Relaxed structures: amorphous SiO2/HfO2 with an oxide layer of 50% Ho and 50% Sc

Each slab has the added oxide between SiO2 below and HfO2 above. Learned potentials melted, quenched and relaxed it. DFT then relaxed only its middle, for up to 12 steps.

A slab (Hf24Ho4O108Sc4Si24), relaxed in r2SCAN:
164
Lattice="10.5 0 0 0 10.5 0 0 0 29" pbc="T T F"
O 1.267 0.123 5.415
O 0.49 7.967 5.519
O 6.557 0.323 5.609
O 2.345 2.781 5.587
O 3.813 0.568 5.727
O 9.202 10.196 5.656
O 9.549 5.747 5.907
Si 2.338 1.19 6.044
O 5.148 8.707 6.016
Si 0.176 9.542 5.987
O 1.743 5.409 6.072
O 7.135 4.186 6.233
O 4.388 4.452 6.3
Si 0.481 6.482 6.305
O 7.004 6.656 6.328
Si 5.132 10.328 6.272
Si 2.765 4.144 6.442
Si 7.849 10.387 6.54
Si 8.097 5.47 6.608
Si 6.256 7.944 6.947
Si 5.749 4.013 7.123
O 7.51 8.94 7.211
O 1.971 1.234 7.628
O 0.181 9.492 7.601
O 5.652 2.505 7.677
O 7.8 0.941 7.802
O 5.297 0.058 7.898
O 0.517 6.892 7.879
O 2.685 3.723 8.012
O 8.501 5.274 8.184
O 5.387 7.601 8.278
Si 6.307 1.23 8.449
O 5.978 4.854 8.514
Si 0.326 8.301 8.669
Si 2.272 2.344 8.758
Si 7.334 5.184 9.334
O 0.821 2.695 9.37
O 9.472 8.237 9.539
O 1.707 8.549 9.529
Si 5.578 7.623 9.871
O 6.414 1.376 10.021
O 3.213 1.75 9.952
O 6.887 6.583 10.123
O 7.879 4.18 10.449
O 4.071 7.5 10.55
O 6.207 8.867 10.639
Si 2.706 8.408 10.771
Si 0.416 2.48 10.893
Sc 8.252 8.443 11.023
O 9.46 1.998 11.196
O 3.28 9.883 11.257
Si 2.879 1.016 11.406
O 1.218 1.095 11.448
Si 6.852 1.003 11.542
O 8.028 10.37 11.602
O 0.825 3.819 11.726
Si 7.633 3.825 12.026
O 10.284 6.326 11.957
O 10.049 8.938 12.031
O 1.947 7.794 12.06
O 5.635 0.439 12.383
O 7.327 2.293 12.371
O 6.26 4.561 12.416
Sc 9.81 0.43 12.453
Si 10.484 4.843 12.646
Si 0.418 7.698 12.598
Sc 5.159 9.16 12.642
O 3.344 1.7 12.727
O 8.946 4.333 12.861
O 6.719 7.998 13.297
O 4.131 5.459 13.725
Si 5.524 4.626 13.886
O 0.747 4.994 14.07
O 0.27 7.712 14.16
O 4.196 9.71 14.35
O 10.101 0.644 14.355
O 6.603 5.603 14.647
O 5.284 3.256 14.651
Si 6.682 7.225 14.736
Ho 3.794 1.729 14.86
Sc 2.743 5.231 15.014
O 2.415 3.326 15.518
Ho 9.783 6.012 15.533
Ho 0.175 2.327 15.637
O 8.025 7.414 15.626
O 2.82 7.719 15.645
O 5.42 7.747 15.604
Si 4.124 8.725 15.627
Ho 0.493 9.359 15.674
O 1.987 0.531 15.77
O 9.101 3.878 15.808
O 0.31 7.452 16.743
O 4.149 9.597 17.01
O 3.559 5.457 17.113
O 9.387 9.58 17.232
O 9.198 1.885 17.331
O 3.877 2.073 17.329
O 1.081 5.195 17.303
O 6.67 2.05 17.47
Hf 7.931 3.784 17.464
O 6.503 5.536 17.483
O 8.93 5.674 17.539
O 1.244 2.125 17.615
Hf 2.188 7.1 17.57
O 6.754 9.146 17.645
O 1.617 9.165 17.738
Hf 2.574 0.443 17.802
Hf 2.566 3.731 17.768
Hf 7.679 7.289 17.816
Hf 7.892 0.363 17.919
O 3.958 7.432 18.748
Hf 5.092 5.592 18.871
Hf 5.151 9.13 18.938
Hf 5.256 2.136 18.965
Hf 10.345 5.547 18.992
Hf 10.428 9.101 18.981
Hf 10.353 2.068 19.085
O 9.191 3.771 19.08
O 4.02 0.325 19.241
O 3.986 3.859 19.176
O 9.171 7.498 19.159
O 9.2 0.322 19.434
O 6.478 3.818 19.406
O 1.214 7.178 19.404
O 6.4 7.296 19.431
O 1.237 0.401 19.463
O 6.508 0.398 19.472
O 1.222 3.874 19.479
O 0.071 2.086 21.11
O 5.317 2.092 21.115
O 0.062 5.59 21.114
O 5.314 5.586 21.1
O 0.064 9.081 21.116
O 5.317 9.082 21.108
O 2.595 2.084 21.309
O 7.844 2.088 21.303
O 2.588 5.586 21.302
O 7.842 5.589 21.312
O 2.592 9.084 21.303
O 7.843 9.089 21.316
Hf 1.48 0.334 21.595
Hf 6.731 0.339 21.599
Hf 1.478 3.835 21.593
Hf 6.728 3.839 21.594
Hf 1.474 7.335 21.597
Hf 6.73 7.337 21.594
Hf 4.063 2.086 22.698
Hf 9.314 2.088 22.692
Hf 4.065 5.585 22.685
Hf 9.313 5.587 22.701
Hf 4.063 9.083 22.691
Hf 9.315 9.087 22.703
O 0.108 0.337 23.065
O 2.917 0.334 23.122
O 5.356 0.335 23.066
O 8.168 0.344 23.127
O 0.107 3.839 23.065
O 2.917 3.837 23.119
O 5.357 3.842 23.066
O 8.166 3.836 23.122
O 0.107 7.338 23.075
O 2.916 7.335 23.118
O 5.356 7.332 23.061
O 8.165 7.338 23.128

A slab (Hf24Ho4O108Sc4Si24), relaxed in r2SCAN:
164
Lattice="10.5 0 0 0 10.5 0 0 0 29" pbc="T T F"
O 7.506 3.908 5.123
O 5.923 6.235 5.313
O 10.264 2.8 5.401
Si 8.931 3.667 5.91
Si 6.281 4.722 5.885
O 3.517 6.931 5.942
O 1.143 0.468 6.031
O 2.437 2.69 6.037
O 4.933 3.802 5.957
O 5.306 8.948 5.955
O 4.754 1.205 6.249
O 9.44 5.187 6.22
Si 5.055 7.336 6.179
Si 0.943 2.064 6.316
O 1.452 8.335 6.437
Si 3.985 2.627 6.586
O 1.377 5.684 6.762
Si 2.263 7.018 6.945
Si 4.836 10.209 6.914
Si 1.723 9.815 7.016
O 8.547 2.899 7.292
O 3.308 9.922 7.341
O 6.855 5.044 7.374
Si 10.419 5.594 7.441
O 5.298 7.05 7.766
O 0.447 2.175 7.886
O 3.798 2.827 8.19
O 10.167 6.987 8.217
O 5.816 10.239 8.219
Si 6.586 6.3 8.358
O 7.691 7.498 8.423
O 1.031 9.946 8.438
Si 9.658 3 8.471
O 2.628 7.058 8.526
O 10.247 4.505 8.623
Si 9.052 7.521 9.282
O 9.416 9.051 9.616
Si 4.456 2.522 9.679
Si 5.123 9.95 9.682
O 6.316 5.743 9.834
Si 0.377 9.666 9.849
O 9.365 2.437 9.928
O 5.954 3.151 9.95
O 3.987 8.799 9.924
Si 2.725 7.759 9.983
O 4.453 0.907 10.103
O 6.413 9.542 10.507
O 1.414 8.621 10.565
O 8.978 6.718 10.661
O 3.469 3.17 10.781
Si 6.443 4.476 10.837
O 0.22 0.354 10.92
O 2.635 6.475 10.941
Si 9.601 1.552 11.283
O 8.135 0.895 11.454
O 7.96 4.494 11.451
O 0.206 5.267 11.831
Si 7.236 10.101 11.77
Si 9.09 5.649 11.898
O 5.306 4.656 11.98
Si 3.911 3.832 12.218
Si 1.687 5.891 12.17
O 8.117 8.945 12.373
O 10.216 2.202 12.587
O 5.981 0.074 12.747
O 2.708 4.767 12.732
Sc 3.766 0.547 12.938
O 3.286 9.18 13.021
Ho 1.006 9.156 13.229
O 4.121 2.705 13.326
O 1.585 7.043 13.264
O 8.717 6.196 13.381
O 1.897 0.707 13.835
O 7.013 1.912 14.102
Sc 7.926 8.033 14.085
Si 6.229 0.512 14.341
Hf 0.552 2.22 14.515
Ho 3.531 7.496 14.561
O 5.742 7.65 14.617
O 9.743 8.854 14.592
O 4.659 0.651 14.78
O 9.309 3.195 15.035
O 1.894 3.411 15.035
O 7.041 9.847 15.091
Si 7.729 2.778 15.295
O 1.704 8.782 15.252
O 7.023 4.193 15.507
Ho 3.917 3.377 15.56
Sc 2.671 0.048 15.809
Ho 8.858 5.372 15.813
O 3.877 5.603 15.806
O 0.294 6.471 16.128
O 0.722 1.054 16.178
O 7.988 7.446 16.19
O 4.008 8.925 16.33
Hf 0.021 8.408 16.373
Hf 6.148 8.385 16.41
O 7.669 1.72 16.489
O 3.566 1.559 16.995
O 1.857 9.726 17.637
O 6.044 10.108 17.627
O 5.374 4.08 17.74
O 9.502 9.837 17.726
O 9.65 4.586 17.783
Hf 4.139 5.653 17.786
O 2.487 4.394 17.905
Sc 0.825 5.822 18.001
O 5.199 7.392 17.975
Hf 7.808 0.572 18.074
Hf 0.55 0.786 18.195
O 2.553 6.967 18.35
Hf 3.482 8.655 18.292
O 10.273 7.51 18.449
Hf 4.743 1.016 18.483
O 9.287 1.823 18.666
O 6.522 1.868 18.969
O 1.081 2.376 19.242
Hf 9.59 3.626 19.48
Hf 5.899 3.676 19.609
O 4.021 10.081 19.63
O 4.156 2.459 19.747
Hf 2.516 3.606 19.73
Hf 9.566 8.841 19.725
O 7.762 4.425 19.931
O 4.249 5.023 19.923
O 7.925 9.956 19.867
O 0.516 10.137 19.937
O 0.728 4.873 19.955
O 2.473 1.475 21.603
O 5.973 1.479 21.603
O 9.474 1.474 21.604
O 2.471 6.723 21.587
O 5.969 6.727 21.586
O 9.475 6.723 21.59
O 2.472 4.193 21.788
O 5.974 4.198 21.79
O 9.476 4.193 21.785
O 2.472 9.448 21.794
O 9.472 9.448 21.794
O 5.974 9.452 21.797
Hf 0.723 0.062 22.086
Hf 4.223 0.062 22.085
Hf 7.724 0.063 22.087
Hf 0.725 5.31 22.069
Hf 4.222 5.309 22.068
Hf 7.726 5.309 22.066
Hf 2.473 2.725 23.185
Hf 5.974 2.727 23.185
Hf 9.475 2.727 23.184
Hf 2.471 7.969 23.176
Hf 5.972 7.97 23.176
Hf 9.472 7.971 23.177
O 0.726 6.674 23.546
O 4.221 6.672 23.544
O 7.721 6.675 23.54
O 0.726 1.428 23.562
O 4.224 1.428 23.561
O 7.724 1.43 23.562
O 0.723 3.872 23.603
O 4.222 3.87 23.601
O 7.726 3.872 23.6
O 0.721 9.115 23.607
O 4.221 9.114 23.605
O 7.723 9.116 23.609

A slab (Hf24Ho4O108Sc4Si24), relaxed in r2SCAN:
164
Lattice="10.5 0 0 0 10.5 0 0 0 29" pbc="T T F"
O 0.204 5.249 5.364
O 2.096 7.242 5.497
O 9.776 2.42 5.619
O 10 7.893 5.72
O 7.37 8.236 5.702
O 7.091 1.838 5.764
O 4.869 7.239 5.833
O 8.949 10.359 5.828
Si 0.604 6.722 5.984
Si 10.411 3.842 6.201
Si 8.625 1.405 6.25
Si 3.409 7.758 6.342
Si 8.78 8.806 6.301
O 4.255 3.054 6.369
O 3.461 9.398 6.366
Si 6.324 7.329 6.555
Si 5.748 2.313 6.652
O 7.015 5.874 6.744
O 1.421 3.504 6.784
O 9.135 4.276 7.114
O 5.224 0.851 7.173
Si 2.862 2.906 7.291
Si 3.783 0.12 7.397
O 2.651 1.291 7.36
O 6.499 3.457 7.524
Si 7.624 4.631 7.568
O 0.657 6.54 7.602
O 3.221 7.095 7.82
O 8.755 1.414 7.894
O 8.639 8.682 7.949
O 6.136 8.044 8.018
Si 1.826 6.92 8.643
O 3.176 3.6 8.749
Si 7.291 8.768 8.909
O 3.758 9.966 8.858
O 7.843 4.937 9.132
O 7.026 10.352 9.156
Si 8.157 1.013 9.3
O 1.65 8.361 9.387
O 1.927 5.718 9.705
O 9.487 0.362 9.975
O 7.542 2.318 10.005
Si 2.937 9.201 10.019
Si 2.445 4.22 10.078
Si 7.739 3.9 10.42
O 7.456 8.169 10.451
O 1.197 3.297 10.58
O 2.415 0.045 10.828
O 3.834 8.13 10.823
O 9.196 3.923 11.145
O 3.452 4.449 11.325
O 6.563 4.326 11.429
Si 9.832 0.176 11.518
Si 0.023 3.22 11.721
Ho 4.574 6.335 11.706
O 0.332 9.451 11.871
Si 7.556 8.793 11.969
O 4.546 0.781 12.088
O 10.205 1.637 12.107
O 8.471 10.097 12.184
Si 2.967 0.502 12.281
O 6.157 9.341 12.53
O 8.158 7.667 13.036
Si 5.745 0.346 13.091
O 2.299 1.756 13.068
O 0.494 3.979 13.064
O 6.89 1.545 13.151
O 2.532 9.7 13.206
O 3.159 6.299 13.302
Si 0.993 9.25 13.34
Sc 6.471 3.686 13.402
O 5.994 6.098 13.391
Ho 2.68 4.035 13.542
O 8.264 4.978 13.85
Si 7.473 6.387 13.889
O 0.962 7.735 13.898
O 4.667 3.396 14.009
O 10.473 10.024 14.377
Si 2.246 6.878 14.488
O 5.173 0.189 14.559
Sc 1.128 1.388 14.852
Sc 8.12 1.443 14.906
O 9.831 2.38 14.991
Ho 10.024 4.468 15.114
O 1.464 5.589 15.107
Sc 9.007 8.673 15.136
O 7.758 6.958 15.396
Ho 4.451 1.832 15.537
O 2.25 2.935 15.533
O 6.942 2.941 15.459
O 7.751 10.049 15.466
O 2.408 0.094 15.611
O 2.972 7.46 15.8
O 8.632 4.818 17.063
O 8.875 8.434 17.136
O 8.484 1.402 17.224
O 5.946 1.321 17.292
O 0.754 1.375 17.306
O 0.705 4.764 17.294
O 3.31 4.775 17.307
Hf 2.086 6.435 17.324
O 6.106 4.947 17.364
O 6.242 8.343 17.38
O 1.079 8.368 17.379
O 3.333 1.501 17.48
Hf 7.317 3.172 17.505
Hf 7.411 6.579 17.473
Hf 2.06 10.222 17.461
Hf 7.413 10.115 17.562
Hf 2.123 3.141 17.672
O 3.624 6.827 18.645
O 3.672 9.876 18.649
Hf 9.91 1.384 18.83
Hf 4.702 4.906 18.822
Hf 9.928 4.861 18.845
Hf 10.124 8.37 18.818
Hf 4.735 1.379 18.904
O 8.831 6.633 18.924
Hf 4.932 8.339 18.901
O 8.798 3.149 19.013
O 8.842 10.095 19.011
O 6.102 3.094 19.232
O 3.595 3.181 19.195
O 0.877 6.557 19.233
O 0.827 3.105 19.309
O 6.138 6.588 19.315
O 0.848 10.156 19.293
O 6.141 10.153 19.312
O 4.973 1.364 20.965
O 10.224 1.365 20.964
O 4.973 4.865 20.966
O 10.223 4.864 20.961
O 4.973 8.364 20.963
O 10.222 8.37 20.963
O 2.252 1.369 21.158
O 7.502 1.362 21.163
O 2.252 4.868 21.16
O 7.5 4.861 21.16
O 2.251 8.37 21.155
O 7.501 8.366 21.162
Hf 1.137 3.118 21.446
Hf 6.386 3.111 21.45
Hf 1.137 6.619 21.444
Hf 6.387 6.613 21.448
Hf 1.134 10.119 21.444
Hf 6.386 10.114 21.449
Hf 3.72 1.365 22.55
Hf 8.974 4.863 22.547
Hf 3.721 8.367 22.547
Hf 8.973 8.366 22.549
Hf 8.974 1.363 22.552
Hf 3.723 4.866 22.551
O 5.017 3.114 22.923
O 10.268 3.117 22.92
O 5.019 6.618 22.923
O 10.27 6.618 22.917
O 5.011 10.114 22.917
O 10.265 10.119 22.919
O 2.575 3.118 22.975
O 7.827 3.115 22.977
O 2.577 6.619 22.97
O 7.829 6.613 22.972
O 2.57 10.118 22.974
O 7.822 10.115 22.982

A slab (Hf24Ho4O108Sc4Si24), relaxed in r2SCAN:
164
Lattice="10.5 0 0 0 10.5 0 0 0 29" pbc="T T F"
O 7.592 0.254 5.308
O 5.003 0.852 5.298
O 8.409 8.034 5.313
O 10.147 10.115 5.534
O 2.281 0.068 5.584
O 4.732 4.597 5.748
O 7.334 5.437 5.685
Si 8.635 9.6 5.835
O 6.743 2.852 5.853
Si 6.46 1.243 5.968
O 2.041 4.934 6.021
Si 3.574 0.929 6.096
O 3.147 2.494 6.051
O 9.927 5.965 6.118
Si 8.407 6.592 6.144
Si 6.264 4.363 6.303
Si 3.355 4.049 6.436
Si 0.918 10.482 6.482
Si 0.693 5.272 6.889
O 0.814 1.424 7.205
O 8.428 9.501 7.445
O 3.861 0.274 7.572
O 6.341 0.931 7.561
O 0.218 3.897 7.554
O 7.872 6.981 7.636
O 0.94 9.397 7.686
O 5.873 8.886 7.752
O 6.105 4.55 7.935
O 3.555 4.084 8.062
O 1.153 6.205 8.117
Si 7.405 8.448 8.14
Si 5.293 10.36 8.213
Si 0.314 2.493 8.295
O 9.287 2.164 8.688
Si 4.897 4.13 8.976
Si 1.103 9.385 9.282
O 5.041 2.604 9.538
O 1.315 2.471 9.565
Si 0.958 6.595 9.672
O 7.665 8.441 9.71
O 2.213 10.476 9.712
O 5.2 0.063 9.831
O 1.727 7.997 9.823
O 9.891 6.779 10.041
O 10.268 9.761 10.046
O 7.388 3.586 10.069
Si 8.653 2.587 10.199
O 5.189 5.052 10.266
Si 1.835 1.285 10.526
Si 4.888 1.445 10.621
Si 8.468 7.36 10.618
O 1.732 5.616 10.735
O 7.509 6.108 10.806
Si 6.683 4.753 10.958
O 8.357 1.298 11.069
O 3.319 1.69 11.11
O 9.687 3.581 11.07
O 1.031 1.194 11.925
Ho 9.587 10.304 11.891
O 8.646 8.198 11.984
O 5.54 1.487 12.098
Si 2.193 5.274 12.241
O 3.512 4.376 12.519
O 6.521 4.354 12.495
Si 9.944 4.118 12.555
O 1.106 4.141 12.779
O 9.442 5.554 13.006
Ho 2.662 2.38 13.116
O 2.263 6.551 13.25
O 0.103 8.905 13.395
O 5.938 9.841 13.521
Si 5.612 0.924 13.636
O 9.582 2.957 13.683
O 5.718 7.185 13.713
Sc 9.251 7.405 13.724
Ho 5.168 5.197 13.828
Hf 1.736 8.256 14.201
O 2.423 10.068 14.265
O 4.222 1.425 14.413
O 6.825 1.595 14.448
Si 6.297 8.504 14.412
O 7.872 8.324 14.817
O 1.448 2.22 14.976
Si 10.429 2.784 15.061
O 0.337 7.283 15.42
O 3.555 4.677 15.519
O 6.217 4.447 15.724
Sc 2.491 0.611 15.776
Sc 7.406 2.789 15.753
O 10.4 4.256 15.801
O 5.446 8.759 15.772
O 9.552 1.715 15.892
Sc 2.07 5.909 16.043
O 2.822 7.759 15.972
Hf 4.766 4.302 17.099
O 0.871 10.346 17.124
Ho 9.915 8.23 17.188
O 6.022 2.409 17.311
Hf 4.492 8.193 17.302
O 3.406 10.141 17.444
O 3.476 2.664 17.624
O 8.482 3.031 17.607
O 8.745 6.364 17.596
Hf 9.81 4.646 17.688
O 3.66 6.112 17.674
O 8.729 10.047 17.665
O 1.007 5.743 17.84
Hf 9.945 1.203 17.885
O 6.008 7.167 18.092
Hf 4.824 1.019 18.194
O 0.514 3.083 18.22
O 5.763 9.729 18.225
O 6.085 4.595 18.847
O 0.911 8.154 18.841
Hf 1.974 9.848 18.986
Hf 7.377 6.349 19.1
Hf 2.169 2.74 19.21
Hf 7.221 2.965 19.181
Hf 2.318 6.49 19.163
Hf 7.452 9.99 19.203
O 0.893 0.982 19.396
O 3.411 8.217 19.502
O 8.665 1.226 19.603
O 6.152 1.268 19.637
O 8.667 4.612 19.631
O 8.303 8.166 19.648
O 3.406 1.077 19.67
O 2.971 4.582 19.688
O 2.156 2.894 21.29
O 7.404 2.898 21.301
O 2.153 6.398 21.294
O 7.4 6.4 21.307
O 2.151 9.889 21.29
O 7.399 9.893 21.303
O 4.684 2.893 21.491
O 9.932 2.896 21.495
O 4.683 6.394 21.488
O 9.929 6.395 21.495
O 4.68 9.891 21.496
O 9.928 9.891 21.499
Hf 3.571 1.142 21.773
Hf 8.819 1.143 21.785
Hf 3.569 4.643 21.773
Hf 8.817 4.644 21.788
Hf 3.566 8.142 21.776
Hf 8.813 8.143 21.789
Hf 0.909 2.892 22.878
Hf 6.154 2.892 22.885
Hf 0.904 6.392 22.881
Hf 6.148 6.393 22.888
Hf 0.907 9.889 22.88
Hf 6.153 9.891 22.888
O 2.202 1.14 23.244
O 2.202 4.639 23.247
O 5.007 1.144 23.307
O 7.449 1.145 23.256
O 10.262 1.143 23.307
O 5.006 4.645 23.304
O 7.449 4.64 23.262
O 10.261 4.646 23.309
O 2.202 8.145 23.254
O 5.005 8.139 23.307
O 7.449 8.147 23.267
O 10.26 8.14 23.311

A slab (Hf24Ho4O108Sc4Si24), relaxed in r2SCAN:
164
Lattice="10.5 0 0 0 10.5 0 0 0 29" pbc="T T F"
O 1.678 7.81 5.206
O 2.26 10.498 5.438
O 1.025 2.388 5.648
O 1.518 5.007 5.703
O 9.948 6.637 5.671
O 4.038 8.484 5.858
O 7.526 5.428 5.976
Si 1.042 6.544 5.987
Si 2.509 8.99 5.964
Si 2.102 1.363 6.313
O 3.497 2.172 6.303
O 5.216 6.1 6.338
O 5.747 3.474 6.378
Si 0.705 3.779 6.423
O 9.637 4.157 6.396
O 5.687 0.768 6.463
Si 9.001 5.64 6.525
Si 6.244 4.941 6.824
Si 4.978 2.168 6.918
Si 4.938 7.596 6.866
O 6.199 8.6 7.138
O 2.074 9.091 7.516
O 1.365 6.654 7.586
Si 6.011 10.142 7.605
O 1.629 1.094 7.862
O 0.963 3.523 8.025
O 8.922 6.267 8.017
O 4.189 7.248 8.234
O 7.383 0.137 8.272
O 9.574 1.588 8.322
O 6.573 4.87 8.431
Si 1.471 7.997 8.511
O 4.911 2.234 8.561
O 4.709 10.22 8.63
Si 0.591 2.062 8.665
O 10.448 8.305 8.938
Si 8.236 1.189 9.14
Si 6.054 3.399 9.199
O 7.406 2.571 9.312
Si 9.663 6.861 9.356
Si 3.855 7.43 9.803
O 2.272 7.749 9.865
O 0.194 5.79 9.993
O 0.881 2.007 10.234
Si 4.425 10.275 10.223
O 3.045 0.558 10.42
O 3.768 5.905 10.471
O 8.556 7.228 10.464
O 8.611 0.71 10.62
O 5.499 3.897 10.631
O 4.443 8.673 10.657
Sc 1.783 4.965 10.771
O 6.082 6.543 10.81
O 5.558 0.492 11.111
Si 2.167 1.682 11.216
Si 5.129 5.329 11.284
O 2.763 3.198 11.387
Si 7.495 6.863 11.614
Si 8.591 1.203 12.166
O 9.7 2.347 12.433
O 7.678 5.586 12.542
O 7.244 8.181 12.498
O 1.849 1.055 12.643
O 7.149 1.931 12.559
O 1.88 5.479 12.585
Si 5.784 1.008 12.653
O 4.744 5.273 12.844
O 8.717 10.324 13.004
O 4.554 1.748 13.312
Si 7.532 9.356 13.56
O 6.168 10.248 13.597
Ho 3.312 3.501 13.669
Si 10.059 2.868 13.949
Ho 3.435 7.016 13.949
O 1.121 3.274 14.109
Sc 0.779 5.379 14.225
O 1.267 7.397 14.162
O 9.422 4.363 14.258
Sc 2.468 0.348 14.367
Ho 7.171 4.625 14.369
O 3.582 9.163 14.6
O 9.361 1.791 14.89
O 2.723 5.227 15.032
O 7.802 8.788 15.018
O 0.931 9.879 15.108
O 5.03 3.966 15.282
Si 0.961 8.338 15.468
O 3.186 1.737 15.729
O 7.552 6.079 15.921
O 4.555 6.972 15.922
O 10.198 7.609 16.216
O 7.483 3.043 16.389
Sc 4.02 8.913 16.496
Ho 5.383 2.15 16.611
Hf 4.068 5.19 16.605
O 2.067 7.894 16.607
O 0.566 1.631 16.831
Hf 8.16 8.035 16.797
Hf 9.132 1.705 16.86
O 5.273 -0.001 17.027
O 8.831 10.138 17.409
Hf 7.94 4.925 17.534
Hf 2.29 1.619 17.564
O 9.632 3.807 17.634
O 2.247 5.288 17.645
O 5.867 4.757 17.84
O 2.699 10.189 17.783
O 3.763 3.151 18.013
O 6.626 8.465 18.016
O 9.035 6.524 18.098
Hf 0.795 6.868 18.052
O 6.074 1.831 18.784
O 0.271 8.567 18.875
Hf 5.995 10.175 18.935
O 9.326 1.632 19.016
O 1.38 2.725 19.205
O 2.481 7.355 19.171
Hf 2.511 4.354 19.41
Hf 9.547 10.123 19.358
Hf 5.885 3.654 19.544
Hf 9.929 3.421 19.564
O 7.824 4.29 19.629
Hf 2.338 9.24 19.553
O 0.677 5.188 19.888
O 4.257 10.113 19.937
O 0.891 0.127 20.082
O 4.332 4.873 20.074
O 7.694 10.29 20.051
O 2.533 3.866 21.669
O 6.035 3.867 21.67
O 9.536 3.868 21.672
O 2.535 9.117 21.658
O 6.032 9.119 21.659
O 9.535 9.122 21.657
O 2.534 1.143 21.853
O 6.034 1.143 21.856
O 9.534 1.147 21.854
O 2.535 6.39 21.864
O 6.036 6.391 21.862
O 9.535 6.393 21.852
Hf 0.784 0.028 22.14
Hf 4.283 0.027 22.138
Hf 7.784 0.03 22.139
Hf 0.784 5.276 22.153
Hf 4.285 5.277 22.154
Hf 7.785 5.276 22.154
Hf 2.535 2.609 23.248
Hf 2.535 7.865 23.245
Hf 6.036 7.865 23.245
Hf 9.535 7.864 23.239
Hf 6.035 2.609 23.25
Hf 9.535 2.609 23.252
O 0.786 3.902 23.625
O 4.283 3.902 23.623
O 7.783 3.902 23.627
O 0.783 9.155 23.611
O 4.283 9.156 23.612
O 7.781 9.155 23.608
O 0.784 1.459 23.671
O 4.283 1.46 23.669
O 7.784 1.46 23.673
O 0.78 6.715 23.674
O 4.285 6.715 23.677
O 7.788 6.716 23.674

A slab (Hf24Ho4O108Sc4Si24), relaxed in r2SCAN:
164
Lattice="10.5 0 0 0 10.5 0 0 0 29" pbc="T T F"
O 0.426 2.668 5.29
O 3.056 2.138 5.412
O 5.72 2.302 5.355
O 8.345 2.953 5.442
O 6.562 4.777 5.921
Si 6.883 3.196 6.05
Si 4.426 1.811 6.203
Si 1.737 2.535 6.246
Si 9.728 3.36 6.151
O 4.343 6.039 6.245
O 10.031 4.957 6.276
O 3.531 8.483 6.323
O 1.696 6.511 6.424
O 4.562 0.267 6.58
Si 3.181 6.99 6.825
O 1.871 3.975 7.014
Si 5.746 5.693 6.97
Si 0.891 5.282 7.116
O 1.403 1.349 7.322
Si 4.098 9.515 7.446
O 6.633 6.939 7.458
O 4.299 2.592 7.626
O 6.863 2.815 7.645
O 9.836 2.84 7.705
O 9.449 0.381 8.18
Si 0.095 1.511 8.277
O 5.412 4.876 8.331
O 5.341 8.984 8.335
Si 5.512 3.273 8.445
O 3.284 7.019 8.46
O 7.892 8.933 8.507
O 2.936 9.624 8.598
O 0.522 5.616 8.654
Si 6.588 8.017 8.662
Si 8.412 10.269 9.265
Si 2.639 8.261 9.398
O 1.039 8.033 9.49
O 7.345 0.954 9.571
O 0.546 1.585 9.833
Si 0.428 6.579 9.934
O 5.466 2.663 9.984
O 6.416 7.19 10.008
O 9.367 6.563 10.293
O 5.199 0.025 10.594
Si 6.207 1.285 10.649
O 3.313 8.648 10.842
O 8.78 9.871 10.789
O 2.804 0.799 11.019
Si 1.205 1.012 11.198
O 1.419 6.195 11.165
O 4.114 6.257 11.167
Si 5.699 6.351 11.19
O 6.414 4.936 11.405
Si 3.84 10.107 11.375
O 0.612 10.069 11.669
Si 2.739 5.883 12.039
Hf 8.379 6.44 11.961
Si 9.632 9.57 12.142
O 6.456 1.702 12.2
Ho 4.785 3.439 12.238
O 2.885 4.324 12.271
O 1.025 2.102 12.365
O 6.363 7.234 12.406
O 9.327 8.035 12.524
O 9.501 5.007 12.69
O 4.188 10.014 12.943
O 2.916 6.86 13.367
O 9.246 10.386 13.511
Si 1.759 2.05 13.819
O 3.423 2.177 13.8
Ho 5.153 8.233 13.849
O 5.098 4.482 14.091
Si 8.926 4.588 14.12
O 7.546 5.503 14.104
O 1.554 0.513 14.41
Ho 7.439 0.976 14.37
O 8.615 3.031 14.439
O 0.926 8.324 14.429
O 1.082 3.135 14.777
Si 2.295 7.574 14.76
O 6.6 9.437 14.764
Sc 3.6 0.276 14.928
Si 6.178 5.305 14.952
O 3.418 8.728 15.114
Hf 10.411 9.767 15.29
O 9.743 5.079 15.416
O 5.739 6.779 15.505
O 5.513 1.341 15.626
Ho 4.259 3.212 15.881
O 2.234 6.518 15.941
O 9.147 8.453 15.937
O 9.22 1.024 16.006
Hf 10.095 3.044 16.093
O 2.823 1.672 16.284
O 6.212 4.423 16.313
Sc 7.315 8.375 16.393
O 0.793 9.862 17.304
O 8.666 3.771 17.415
Sc 9.428 5.783 17.375
O 7.387 10.072 17.432
O 0.69 4.463 17.487
O 7.609 6.559 17.518
O 3.888 10.18 17.526
O 3.857 4.931 17.587
O 0.309 1.911 17.733
Hf 5.731 5.935 17.729
Hf 5.716 0.698 17.752
Sc 2.008 6.077 17.831
Hf 2.143 0.869 17.905
O 4.69 2.429 18.021
Hf 8.957 0.794 18.167
O 0.148 7.09 18.213
O 5.236 7.746 18.166
O 7.211 1.834 18.486
O 2.48 7.672 19.021
Hf 0.674 8.741 19.119
Hf 0.494 3.448 19.242
Hf 7.821 3.584 19.23
Hf 3.858 3.712 19.245
Hf 4.051 8.95 19.175
O 2.303 2.383 19.264
O 5.891 4.742 19.449
O 9.559 9.994 19.515
O 9.375 4.904 19.623
O 2.259 10.15 19.627
O 5.514 10.342 19.607
O 9.328 2.275 19.666
O 2.204 4.893 19.673
O 0.567 3.71 21.312
O 4.069 3.71 21.309
O 7.577 3.708 21.313
O 0.567 8.962 21.302
O 4.068 8.962 21.302
O 7.572 8.957 21.304
O 0.567 0.988 21.496
O 4.071 0.988 21.498
O 7.57 0.985 21.494
O 0.565 6.236 21.504
O 4.066 6.235 21.506
O 7.569 6.234 21.505
Hf 2.315 5.121 21.795
Hf 5.817 5.123 21.796
Hf 9.317 5.117 21.799
Hf 2.317 10.374 21.782
Hf 5.819 10.371 21.786
Hf 9.318 10.368 21.782
Hf 0.567 2.453 22.892
Hf 4.07 2.457 22.891
Hf 7.571 2.45 22.892
Hf 0.566 7.709 22.888
Hf 4.065 7.71 22.889
Hf 7.568 7.707 22.891
O 2.318 1.307 23.311
O 5.822 1.306 23.314
O 9.316 1.302 23.312
O 2.319 3.748 23.266
O 5.817 3.749 23.266
O 9.318 3.745 23.274
O 2.315 6.56 23.319
O 5.817 6.562 23.318
O 9.315 6.558 23.322
O 2.314 9.002 23.255
O 5.814 9.003 23.261
O 9.318 9 23.26
